Relaxed structures from a DFT study of an O vacancy holding one H in amorphous InGaZnO4 (cooled at 3 K/ps)

They can include metastable forms and reference structures, such as a clean host or a free molecule. Learned potentials proposed many of the starting structures, and made any amorphous part.

A periodic cell (24 Ga, 1 H, 24 In, 95 O and 24 Zn atoms, charge +1), relaxed in r2SCAN:
168
Lattice="12.9457 0 0 0 12.9457 0 0 0 12.9457" pbc="T T T"
O 2.959 2.985 0.007
O 2.312 6.297 0.138
Zn 1.067 2.505 0.167
Zn 3.394 7.903 0.158
In 11.158 8.443 0.192
O 8.264 0.061 0.368
O 5.25 7.882 0.373
O 12.433 6.668 0.556
Ga 4.572 12.498 0.607
In 2.198 10.39 0.672
O 9.511 7.449 0.83
O 5.106 4.429 0.948
Ga 12.019 4.832 0.908
Ga 9.916 0.641 1.008
Zn 12.412 11.477 1.071
Zn 7.368 1.708 1.305
O 12.38 9.521 1.436
In 6.317 5.99 1.541
O 7.684 10.051 1.465
O 4.313 10.764 1.488
In 4.301 2.494 1.628
Ga 9.446 3.802 1.623
Zn 5.818 9.401 1.628
O 2.407 8.59 1.915
O 10.975 12.419 1.878
O 0.925 1.913 1.987
In 1.168 6.772 2.008
Ga 8.655 8.571 1.974
O 1.243 11.626 2.046
O 3.834 0.472 2.074
O 7.907 4.629 2.126
O 0.607 4.792 2.09
O 9.238 1.981 2.239
O 10.978 4.384 2.411
O 7.102 7.695 2.394
Zn 1.957 0.432 2.571
O 6.122 2.047 2.671
Ga 1.221 3.373 3.038
O 3.11 3.478 3.148
O 2.922 6.34 3.224
O 9.999 9.058 3.242
Ga 11.936 9.149 3.174
O 12.891 7.623 3.524
O 4.899 8.893 3.524
Zn 4.448 10.899 3.515
O 5.657 5.691 3.63
Ga 3.234 8.145 3.585
Zn 11.091 12.147 3.732
Ga 3.935 4.968 3.881
Ga 5.878 0.851 4.02
Zn 1.133 11.233 4.029
O 5.918 11.978 4.113
In 7.705 4.735 4.157
O 12.261 10.659 4.152
Zn 9.313 1.711 4.287
Zn 11.398 4.373 4.299
In 6.471 7.685 4.392
O 1.349 0.254 4.58
O 0.138 3.344 4.56
O 8.439 6.644 4.576
O 2.929 10.903 4.774
O 9.485 3.597 4.896
Ga 9.318 9.667 4.856
O 11.057 0.744 5.031
O 7.55 1.03 5.029
O 4.363 1.308 4.996
O 9.459 11.523 4.975
O 7.49 9.48 5.056
O 2.444 8.024 5.232
O 11.408 5.993 5.449
Zn 7.374 11.752 5.363
In 0.462 7.08 5.462
In 0.181 1.623 5.665
O 3.917 4.458 5.672
O 6.782 4.094 5.817
Ga 9.763 6.787 5.82
In 3.051 12.776 5.878
Ga 3.889 2.682 6.157
O 9.954 8.601 6.212
Ga 10.373 12.468 6.339
Zn 6.921 2.233 6.41
O 6.022 7.317 6.388
O 0.178 8.833 6.509
In 2.148 9.487 6.644
O 2.309 1.897 6.767
Ga 9.373 3.856 6.769
In 5.487 5.362 6.839
O 0.816 5.703 6.974
In 7.073 9.078 7.126
O 9.098 5.654 7.171
O 7.584 11.246 7.241
O 11.414 11.244 7.202
O 1.862 11.469 7.235
O 11.132 3.612 7.26
O 5.254 2.485 7.437
Zn 11.886 5.375 7.412
O 4.36 12.742 7.638
O 9.865 0.619 7.695
O 12.843 1.135 7.73
In 11.473 9.159 7.667
O 8.232 2.803 7.751
O 5.317 9.767 7.995
O 11.31 7.076 8.246
Zn 5.991 11.648 8.2
Zn 11.12 2.026 8.342
O 3.938 5.541 8.342
In 0.027 11.998 8.368
O 2.631 8.391 8.496
In 1.91 5.766 8.646
In 1.637 1.9 8.843
O 6.54 5.167 8.82
O 7.906 8.178 8.782
Zn 3.115 11.755 8.76
Ga 4.971 1.301 8.869
In 8.485 6.173 9.089
Ga 4.328 8.782 9.139
Ga 7.348 3.39 9.239
O 0.177 10.102 9.324
O 1.101 3.837 9.417
In 9.337 12.545 9.387
O 10.436 9.355 9.544
O 1.629 12.703 9.634
O 3.458 1.799 9.777
Ga 4.992 5.622 9.815
O 5.746 12.742 9.826
O 3.635 10.331 10.037
O 11.419 12.455 10.036
O 6.094 2.393 10.084
Ga 11.232 7.298 10.052
Ga 8.666 9.224 10.123
Zn 1.774 9.421 10.142
O 11.36 2.713 10.185
O 8.623 4.318 10.195
H 2.047 6.514 10.308
O 5.113 7.471 10.305
O 8.639 1.223 10.446
O 8.329 11.087 10.37
O 12.395 5.834 10.455
Ga 12.633 4.008 10.62
O 9.532 7.014 10.727
In 11.721 10.504 10.91
Zn 4.796 11.438 11.037
Zn 11.854 0.99 11.249
O 4.675 4.566 11.242
O 12.211 8.34 11.296
Zn 4.057 2.462 11.433
In 6.869 0.828 11.5
In 9.542 2.895 11.47
Ga 1.546 12.64 11.502
O 0.777 1.332 11.599
O 7.528 8.976 11.594
In 0.78 6.894 11.774
Ga 6.298 7.682 11.799
O 2.051 8.855 12.02
O 0.362 11.366 12.227
Zn 6.349 4.116 12.252
O 3.108 12.035 12.321
O 12.913 3.977 12.446
O 7.063 6.049 12.357
Zn 9.052 6.105 12.406
O 10.246 10.261 12.416
O 6.029 11.776 12.43
O 7.656 2.778 12.626
In 8.126 10.932 12.589
O 10.743 1.606 12.677
O 5.17 1.314 12.761
Zn 3.46 4.846 12.85
O 10.069 4.487 12.918

A periodic cell (24 Ga, 1 H, 24 In, 95 O and 24 Zn atoms, charge +1), relaxed in HSE06:
168
Lattice="12.9457 0 0 0 12.9457 0 0 0 12.9457" pbc="T T T"
O 2.967 2.998 0.002
O 2.306 6.295 0.138
Zn 1.08 2.509 0.174
Zn 3.388 7.898 0.177
In 11.163 8.45 0.186
O 8.274 0.043 0.374
O 5.248 7.898 0.361
O 12.445 6.671 0.566
Ga 4.565 12.505 0.594
In 2.217 10.393 0.677
O 9.523 7.464 0.818
O 5.115 4.439 0.948
Ga 12.033 4.837 0.922
Ga 9.918 0.636 1.011
Zn 12.414 11.461 1.077
Zn 7.378 1.691 1.298
O 12.356 9.51 1.447
O 7.685 10.029 1.434
O 4.31 10.772 1.481
In 4.301 2.497 1.613
Ga 9.451 3.799 1.627
In 6.341 5.973 1.554
Zn 5.814 9.401 1.615
O 2.405 8.589 1.924
O 10.99 12.432 1.884
O 3.817 0.487 2.038
O 0.937 1.926 1.997
In 1.172 6.773 2.022
Ga 8.658 8.566 1.969
O 1.251 11.614 2.039
O 0.608 4.803 2.114
O 9.24 1.982 2.236
O 7.917 4.62 2.156
O 10.981 4.385 2.407
O 7.115 7.679 2.395
Zn 1.95 0.429 2.563
O 6.106 2.016 2.642
Ga 1.231 3.379 3.046
O 3.121 3.492 3.134
O 9.991 9.053 3.246
Ga 11.928 9.136 3.18
O 2.914 6.35 3.254
O 12.897 7.622 3.538
O 4.9 8.887 3.519
Zn 4.456 10.9 3.517
O 5.659 5.695 3.626
Ga 3.233 8.152 3.596
Zn 11.086 12.13 3.737
Ga 3.94 4.973 3.879
Ga 5.879 0.849 4.013
Zn 1.139 11.229 4.025
O 12.266 10.647 4.145
O 5.937 11.981 4.084
In 7.719 4.751 4.178
Zn 9.309 1.718 4.288
Zn 11.412 4.377 4.296
In 6.473 7.683 4.383
O 1.347 0.249 4.584
O 0.141 3.323 4.561
O 8.442 6.646 4.596
O 2.94 10.924 4.773
O 9.484 3.602 4.908
Ga 9.318 9.654 4.865
O 11.053 0.728 5.043
O 7.542 1.045 5.018
O 4.363 1.292 4.99
O 9.464 11.508 4.992
O 7.498 9.454 5.061
O 2.425 8.065 5.233
Zn 7.376 11.741 5.345
O 11.416 5.997 5.449
In 0.465 7.098 5.476
In 0.175 1.602 5.649
O 3.928 4.446 5.664
O 6.774 4.118 5.817
Ga 9.774 6.787 5.828
In 3.044 12.772 5.877
Ga 3.896 2.67 6.145
O 9.983 8.595 6.203
Zn 6.927 2.255 6.401
O 6.008 7.316 6.367
Ga 10.375 12.458 6.354
O 0.173 8.829 6.535
In 2.13 9.483 6.676
O 2.314 1.895 6.755
Ga 9.386 3.864 6.778
In 5.473 5.374 6.831
O 0.828 5.723 6.98
In 7.046 9.073 7.119
O 9.116 5.659 7.184
O 7.543 11.223 7.212
O 11.421 11.24 7.215
O 1.851 11.464 7.235
O 11.133 3.62 7.276
O 5.253 2.466 7.422
Zn 11.896 5.383 7.405
O 4.339 12.74 7.634
O 9.873 0.599 7.718
O 12.852 1.129 7.712
O 8.234 2.817 7.744
In 11.466 9.157 7.677
O 5.317 9.753 8.012
Zn 5.968 11.643 8.184
Zn 11.135 2.027 8.342
O 3.933 5.544 8.341
O 11.334 7.082 8.257
In 0.024 11.998 8.376
O 2.635 8.42 8.506
In 1.906 5.717 8.655
In 1.644 1.897 8.811
O 6.535 5.177 8.808
O 7.925 8.181 8.753
Zn 3.096 11.76 8.761
Ga 4.963 1.301 8.859
In 8.476 6.173 9.085
Ga 7.337 3.395 9.225
Ga 4.323 8.792 9.157
O 0.177 10.12 9.344
O 1.091 3.813 9.42
In 9.361 12.568 9.428
O 10.439 9.353 9.549
O 1.614 12.721 9.634
O 3.449 1.809 9.755
Ga 4.993 5.632 9.806
O 5.737 12.748 9.812
O 3.635 10.344 10.042
O 6.091 2.391 10.062
Ga 11.24 7.279 10.057
Ga 8.662 9.239 10.095
O 11.425 12.456 10.051
O 11.353 2.719 10.195
O 8.6 4.314 10.195
Zn 1.776 9.426 10.154
H 2.038 6.527 10.285
O 5.121 7.474 10.303
O 8.348 11.095 10.366
O 8.624 1.223 10.462
O 12.414 5.828 10.473
Ga 12.63 4.001 10.636
O 9.541 6.979 10.707
In 11.718 10.502 10.91
Zn 4.794 11.46 11.035
O 4.682 4.575 11.23
Zn 11.854 1.005 11.266
O 12.206 8.328 11.299
Zn 4.048 2.469 11.416
In 6.85 0.838 11.489
In 9.521 2.897 11.474
Ga 1.531 12.627 11.503
O 0.77 1.31 11.639
O 7.53 8.977 11.562
In 0.779 6.9 11.787
Ga 6.304 7.688 11.803
O 2.05 8.86 12.035
O 0.352 11.356 12.223
Zn 6.351 4.128 12.253
O 3.098 12.029 12.317
O 7.065 6.061 12.375
Zn 9.058 6.109 12.404
O 10.252 10.261 12.409
O 6.033 11.791 12.426
O 12.899 3.967 12.461
O 7.641 2.768 12.619
In 8.132 10.931 12.578
O 5.157 1.314 12.733
O 10.711 1.605 12.671
Zn 3.474 4.853 12.841
O 10.048 4.478 12.921

A periodic cell (24 Ga, 24 In, 96 O and 24 Zn atoms), relaxed in r2SCAN:
168
Lattice="12.9457 0 0 0 12.9457 0 0 0 12.9457" pbc="T T T"
Zn 3.305 7.902 0.041
Zn 1.126 2.556 0.064
O 2.258 6.263 0.074
In 11.182 8.407 0.136
O 8.197 0.005 0.285
O 5.18 7.854 0.364
O 12.363 6.613 0.538
Ga 4.586 12.509 0.586
O 9.505 7.469 0.809
In 2.259 10.444 0.784
Ga 11.897 4.772 0.889
Ga 9.828 0.609 1.002
O 5.119 4.431 0.959
Zn 12.376 11.499 1.001
Zn 7.208 1.568 1.216
Ga 9.247 3.702 1.448
O 12.333 9.555 1.386
O 7.653 10.052 1.436
O 4.336 10.803 1.525
In 4.292 2.511 1.635
In 6.296 6.015 1.569
Zn 5.792 9.373 1.61
O 10.896 12.364 1.838
O 0.926 1.965 1.888
In 1.125 6.771 1.928
O 2.369 8.581 1.917
Ga 8.644 8.583 1.947
O 3.796 0.496 2.018
O 1.19 11.69 2.02
O 0.477 4.815 2.122
O 9.118 1.886 2.237
O 7.914 4.734 2.159
O 10.834 4.191 2.329
O 7.088 7.726 2.406
Zn 1.928 0.493 2.53
O 6.1 2.056 2.691
Ga 1.168 3.389 3
O 3.065 3.47 3.13
O 2.943 6.282 3.08
Ga 11.896 9.174 3.114
O 9.965 9.075 3.225
O 12.781 7.605 3.418
Ga 3.243 8.075 3.487
O 4.885 8.886 3.521
Zn 4.474 10.885 3.545
O 5.637 5.707 3.654
Zn 11.043 12.145 3.693
Ga 3.917 4.953 3.861
Ga 5.867 0.873 4.048
Zn 1.083 11.298 3.99
O 12.235 10.666 4.12
O 5.91 11.996 4.143
Zn 9.279 1.712 4.24
Zn 11.321 4.352 4.191
In 7.714 4.735 4.176
In 6.467 7.693 4.41
O 1.328 0.298 4.535
O 0.078 3.327 4.513
O 8.415 6.649 4.637
O 2.898 10.937 4.734
O 9.451 3.571 4.932
Ga 9.312 9.655 4.856
O 11.038 0.734 5
O 4.341 1.333 5
O 9.449 11.513 4.956
O 7.532 1.033 5.055
O 2.356 7.985 5.062
O 7.482 9.497 5.071
In 0.369 7.074 5.339
O 11.37 5.936 5.409
Zn 7.391 11.793 5.379
In 0.136 1.636 5.651
O 3.898 4.464 5.656
O 6.743 4.094 5.816
Ga 9.769 6.766 5.86
In 3.003 12.823 5.87
Ga 3.869 2.7 6.18
O 9.964 8.592 6.208
Ga 10.371 12.461 6.314
Zn 6.92 2.247 6.43
O 6.007 7.348 6.405
O 0.198 8.821 6.433
In 2.158 9.544 6.395
O 2.294 1.896 6.769
Ga 9.392 3.84 6.803
In 5.466 5.391 6.82
O 0.862 5.708 6.817
In 7.122 9.096 7.134
O 9.112 5.634 7.219
O 11.405 11.232 7.173
O 1.807 11.475 7.156
O 11.146 3.586 7.284
O 7.634 11.304 7.257
Zn 11.996 5.31 7.419
O 5.239 2.452 7.461
In 11.528 9.149 7.638
O 4.31 12.697 7.618
O 9.826 0.613 7.656
O 12.817 1.09 7.684
O 8.21 2.819 7.79
O 2.936 8.322 7.946
O 5.449 9.806 8.092
O 11.435 7.068 8.189
Zn 6.01 11.665 8.194
Zn 11.119 1.967 8.325
O 3.912 5.503 8.315
In 2.04 6.384 8.292
In 0.021 11.968 8.352
Zn 3.04 11.652 8.702
Ga 4.873 1.237 8.845
O 6.487 5.133 8.806
O 7.916 8.139 8.758
In 1.588 1.923 8.855
Ga 4.332 8.769 9.049
In 8.409 6.127 9.111
Ga 7.252 3.363 9.252
O 0.934 3.79 9.35
O 0.194 10.048 9.285
In 9.303 12.501 9.327
O 10.434 9.319 9.489
O 1.62 12.696 9.597
O 3.42 1.807 9.787
Ga 4.932 5.63 9.798
O 5.613 12.676 9.821
O 3.493 10.208 9.946
Ga 11.198 7.289 9.988
O 11.371 12.412 9.979
O 6.043 2.323 10.138
Ga 8.678 9.148 10.13
O 11.255 2.585 10.186
O 1.815 7.154 10.161
O 8.484 4.293 10.275
O 5.103 7.469 10.262
Zn 1.619 9.15 10.299
O 8.3 11.043 10.326
O 8.565 1.164 10.443
O 12.026 5.662 10.471
Ga 12.526 3.893 10.551
O 9.467 7.072 10.684
In 11.712 10.457 10.857
Zn 4.613 11.314 11.023
Zn 11.817 0.881 11.278
Zn 4.184 2.56 11.349
O 4.757 4.59 11.261
O 12.223 8.26 11.257
In 6.811 0.607 11.401
In 9.507 2.848 11.446
O 0.738 1.351 11.547
Ga 1.525 12.654 11.464
O 7.478 8.956 11.57
In 0.61 6.477 11.69
Ga 6.245 7.67 11.794
O 0.216 11.496 12.146
O 2.126 9.134 12.173
Zn 6.449 4.155 12.302
O 10.196 10.18 12.323
O 3.106 12.108 12.296
O 0.02 4.063 12.387
O 7.075 6.085 12.388
Zn 9.072 6.124 12.382
O 5.94 11.672 12.352
In 8.103 10.862 12.537
O 10.69 1.556 12.676
O 10.107 4.511 12.846
O 5.375 1.297 12.857
O 3.043 2.967 12.882
O 7.861 2.969 12.897
Zn 3.494 4.867 12.855

A periodic cell (24 Ga, 1 H, 24 In, 95 O and 24 Zn atoms, charge -1), relaxed in r2SCAN:
168
Lattice="12.9457 0 0 0 12.9457 0 0 0 12.9457" pbc="T T T"
O 2.272 6.361 0.037
In 11.182 8.325 0.055
O 8.251 12.918 0.147
O 5.598 1.232 0.192
Zn 1.072 2.399 0.234
Zn 3.458 7.822 0.251
O 12.478 6.605 0.362
O 5.365 7.677 0.442
O 9.497 7.413 0.75
Ga 4.697 12.56 0.664
O 5.177 4.36 0.786
Ga 11.939 4.804 0.848
Ga 9.839 0.553 0.953
In 2.502 10.509 0.971
Zn 12.422 11.36 0.952
Zn 7.262 1.671 1.283
Ga 9.278 3.696 1.391
In 6.374 5.936 1.449
O 12.326 9.426 1.368
O 7.688 10.02 1.401
In 4.329 2.512 1.552
Zn 5.847 9.307 1.634
O 4.563 10.901 1.671
O 10.936 12.297 1.757
In 1.093 6.809 1.878
Ga 8.676 8.545 1.906
O 2.372 8.599 1.977
O 1.203 11.66 2.042
O 3.802 0.538 2.079
O 0.863 1.922 2.064
O 7.971 4.733 2.136
O 0.473 4.857 2.144
O 9.136 1.806 2.231
O 10.861 4.163 2.282
O 7.147 7.667 2.383
Zn 1.955 0.476 2.593
O 6.114 2.178 2.788
Ga 1.181 3.436 3.02
O 3.08 3.499 3.05
O 2.903 6.297 3.109
Ga 11.9 9.11 3.116
O 9.975 9.029 3.206
O 5.648 5.66 3.535
O 12.851 7.586 3.474
O 4.885 8.837 3.518
Ga 3.221 8.063 3.575
Zn 11.045 12.119 3.622
Zn 4.562 10.827 3.674
Ga 3.934 4.957 3.814
Zn 1.078 11.246 4.016
Ga 5.852 0.906 4.051
Zn 11.314 4.348 4.148
In 7.692 4.684 4.134
O 12.226 10.637 4.067
Zn 9.265 1.689 4.224
O 5.91 12.033 4.239
In 6.49 7.623 4.356
O 0.097 3.372 4.548
O 1.319 0.238 4.57
O 8.422 6.592 4.602
Ga 9.283 9.64 4.817
O 2.897 10.88 4.764
O 11.043 0.714 4.947
O 9.455 3.548 4.9
O 9.437 11.504 4.904
O 4.32 1.325 5.018
O 7.46 9.464 5.01
O 7.528 1.042 5.079
O 2.428 7.958 5.204
O 11.378 5.917 5.392
In 0.441 7.001 5.407
Zn 7.416 11.846 5.428
In 0.101 1.618 5.589
O 3.902 4.472 5.604
O 6.75 4.123 5.808
Ga 9.76 6.742 5.828
In 3.016 12.782 5.859
Ga 3.831 2.727 6.134
O 9.94 8.57 6.162
O 5.969 7.335 6.333
Ga 10.383 12.434 6.259
Zn 6.863 2.288 6.416
O 0.139 8.787 6.412
In 2.08 9.516 6.508
O 2.268 1.899 6.72
Ga 9.382 3.818 6.772
In 5.454 5.379 6.85
O 0.847 5.686 6.963
O 11.476 11.215 7.021
In 7.07 9.065 7.069
O 9.114 5.606 7.181
O 1.812 11.485 7.194
O 11.137 3.545 7.268
O 7.655 11.22 7.253
O 5.188 2.558 7.44
Zn 11.932 5.303 7.356
O 9.855 0.551 7.641
In 11.458 9.133 7.631
O 4.324 12.715 7.615
O 12.814 1.091 7.652
O 8.222 2.739 7.717
O 5.347 9.806 7.981
O 3.848 5.642 8.242
O 11.345 7.045 8.177
Zn 6.036 11.62 8.248
Zn 11.098 1.942 8.333
O 2.64 8.398 8.32
In 12.903 11.97 8.323
Ga 4.92 1.276 8.734
In 1.877 6.196 8.687
O 7.838 8.126 8.713
Zn 3.058 11.785 8.734
In 1.615 1.766 8.755
O 6.426 5.25 8.808
In 8.307 6.066 9.055
Ga 4.301 8.824 9.071
O 0.072 10.037 9.165
O 10.252 9.618 9.317
In 9.227 12.454 9.285
O 6.196 0.165 9.438
Ga 7.716 2.864 9.456
O 1.54 12.663 9.645
O 3.472 1.673 9.727
Ga 4.89 5.696 9.73
O 1.389 3.508 9.848
Zn 1.665 9.304 9.934
O 3.481 10.335 9.893
Ga 11.15 6.975 9.971
Ga 8.609 9.175 10.037
O 11.322 12.391 9.961
O 8.779 4.23 10.1
O 11.439 2.53 10.172
O 8.63 1.336 10.323
O 5.021 7.541 10.282
O 8.17 11.082 10.329
O 12.16 5.501 10.422
O 6.25 2.636 10.536
O 9.42 7.026 10.591
Ga 12.718 3.778 10.698
In 11.637 10.396 10.787
Zn 3.194 3.108 10.933
O 4.374 4.699 11.13
O 12.034 8.177 11.083
Zn 11.834 0.806 11.262
H 1.584 8.533 11.339
In 6.799 0.671 11.427
In 0.83 6.722 11.374
In 9.711 2.933 11.5
O 7.475 8.913 11.527
Zn 4.409 10.816 11.501
Ga 1.531 12.532 11.542
Ga 6.255 7.607 11.746
O 0.706 1.171 11.759
Zn 6.309 3.957 12.025
O 0.279 11.245 12.094
O 7.039 5.936 12.164
O 5.91 11.717 12.222
Zn 9.011 6.096 12.299
O 10.188 10.127 12.298
O 3.387 9.486 12.405
O 12.908 3.844 12.519
In 8.086 10.841 12.495
O 3.108 12.201 12.461
O 10.74 1.522 12.671
O 10.173 4.603 12.818
O 2.934 2.996 12.88
O 8.024 2.999 12.93
Zn 3.462 4.895 12.914

A periodic cell (24 Ga, 1 H, 24 In, 95 O and 24 Zn atoms, charge -1), relaxed in HSE06:
168
Lattice="12.9457 0 0 0 12.9457 0 0 0 12.9457" pbc="T T T"
O 2.274 6.359 0.039
In 11.196 8.328 0.055
O 8.253 12.9 0.133
O 5.599 1.227 0.184
Zn 1.083 2.41 0.23
Zn 3.46 7.824 0.261
O 12.487 6.605 0.376
O 5.371 7.681 0.44
O 9.51 7.428 0.734
Ga 4.687 12.564 0.653
O 5.182 4.364 0.782
Ga 11.939 4.808 0.852
Ga 9.827 0.55 0.952
In 2.512 10.503 0.986
Zn 12.416 11.352 0.957
Zn 7.256 1.679 1.279
Ga 9.277 3.7 1.399
O 12.31 9.423 1.375
O 7.69 9.998 1.369
In 4.325 2.514 1.543
In 6.381 5.926 1.453
Zn 5.848 9.312 1.628
O 4.556 10.908 1.667
O 10.936 12.313 1.762
In 1.099 6.798 1.886
Ga 8.681 8.539 1.9
O 3.785 0.55 2.045
O 2.372 8.591 1.984
O 1.211 11.646 2.041
O 0.877 1.933 2.062
O 9.131 1.804 2.229
O 7.963 4.718 2.159
O 0.468 4.859 2.16
O 10.858 4.172 2.282
O 7.162 7.65 2.38
Zn 1.946 0.472 2.581
O 6.091 2.157 2.774
Ga 1.187 3.437 3.024
O 3.085 3.511 3.039
O 2.894 6.3 3.138
Ga 11.895 9.102 3.119
O 9.97 9.027 3.205
O 5.645 5.666 3.529
O 12.86 7.589 3.479
O 4.887 8.835 3.51
Ga 3.223 8.065 3.579
Zn 11.033 12.102 3.626
Zn 4.561 10.829 3.675
Ga 3.937 4.958 3.816
Zn 1.08 11.248 4.014
Ga 5.848 0.904 4.052
Zn 11.329 4.35 4.146
O 12.229 10.63 4.06
Zn 9.252 1.696 4.224
In 7.704 4.703 4.152
O 5.925 12.033 4.199
In 6.495 7.622 4.34
O 0.098 3.342 4.546
O 1.318 0.235 4.575
O 8.426 6.595 4.618
Ga 9.287 9.626 4.823
O 2.902 10.896 4.777
O 9.449 3.551 4.912
O 9.441 11.49 4.92
O 11.037 0.698 4.962
O 4.317 1.306 5.021
O 7.472 9.432 5.008
O 7.515 1.053 5.074
O 2.418 7.994 5.201
O 11.387 5.921 5.388
In 0.444 7.03 5.411
Zn 7.414 11.836 5.399
In 0.089 1.594 5.575
O 3.915 4.456 5.6
O 6.743 4.146 5.809
Ga 9.773 6.743 5.831
In 3.005 12.783 5.867
Ga 3.839 2.714 6.132
O 9.981 8.563 6.146
O 5.948 7.338 6.302
Ga 10.381 12.425 6.276
Zn 6.876 2.312 6.416
O 0.146 8.798 6.429
In 2.079 9.523 6.521
O 2.279 1.89 6.722
Ga 9.395 3.824 6.781
In 5.444 5.397 6.842
O 0.861 5.719 6.953
O 11.475 11.216 7.043
In 7.029 9.058 7.056
O 9.132 5.61 7.186
O 7.605 11.188 7.209
O 1.803 11.482 7.196
O 11.142 3.556 7.278
Zn 11.95 5.314 7.346
O 5.192 2.533 7.432
O 12.823 1.086 7.638
In 11.462 9.132 7.637
O 4.31 12.7 7.615
O 9.861 0.535 7.664
O 8.231 2.751 7.723
O 5.341 9.792 8.008
O 3.85 5.667 8.234
O 11.369 7.052 8.184
Zn 6.037 11.617 8.243
Zn 11.116 1.949 8.331
O 2.639 8.41 8.322
In 12.902 11.971 8.33
Ga 4.908 1.255 8.717
In 1.618 1.764 8.74
In 1.882 6.221 8.678
O 7.86 8.13 8.672
Zn 3.041 11.781 8.74
O 6.421 5.289 8.792
In 8.307 6.066 9.044
Ga 4.289 8.825 9.091
O 0.067 10.05 9.178
O 10.27 9.588 9.329
In 9.268 12.494 9.343
O 6.177 0.161 9.445
Ga 7.72 2.853 9.462
O 1.527 12.676 9.647
O 3.468 1.676 9.704
Ga 4.888 5.711 9.722
O 1.369 3.472 9.854
Zn 1.653 9.3 9.941
O 3.471 10.334 9.9
Ga 11.159 6.976 9.972
Ga 8.602 9.188 9.998
O 11.334 12.393 9.98
O 8.763 4.226 10.106
O 11.425 2.54 10.181
O 8.619 1.338 10.34
O 5.023 7.545 10.291
O 8.202 11.091 10.315
O 12.176 5.509 10.435
O 6.26 2.634 10.544
O 9.425 6.996 10.567
Ga 12.711 3.781 10.704
In 11.634 10.391 10.79
Zn 3.198 3.103 10.919
O 4.373 4.7 11.109
O 12.036 8.171 11.094
Zn 11.836 0.826 11.278
In 6.78 0.664 11.425
In 0.84 6.722 11.377
H 1.575 8.519 11.357
In 9.7 2.945 11.51
O 7.475 8.919 11.488
Zn 4.387 10.814 11.516
Ga 1.518 12.521 11.545
O 0.702 1.152 11.791
Ga 6.265 7.612 11.751
Zn 6.318 3.96 12.025
O 0.263 11.243 12.09
O 7.043 5.948 12.181
O 5.902 11.717 12.216
Zn 9.02 6.103 12.29
O 10.2 10.131 12.302
O 3.358 9.484 12.413
O 12.895 3.84 12.524
In 8.101 10.833 12.479
O 3.096 12.193 12.459
O 10.708 1.523 12.665
O 10.169 4.602 12.825
O 2.944 2.999 12.869
O 8.029 3.007 12.941
Zn 3.472 4.894 12.892
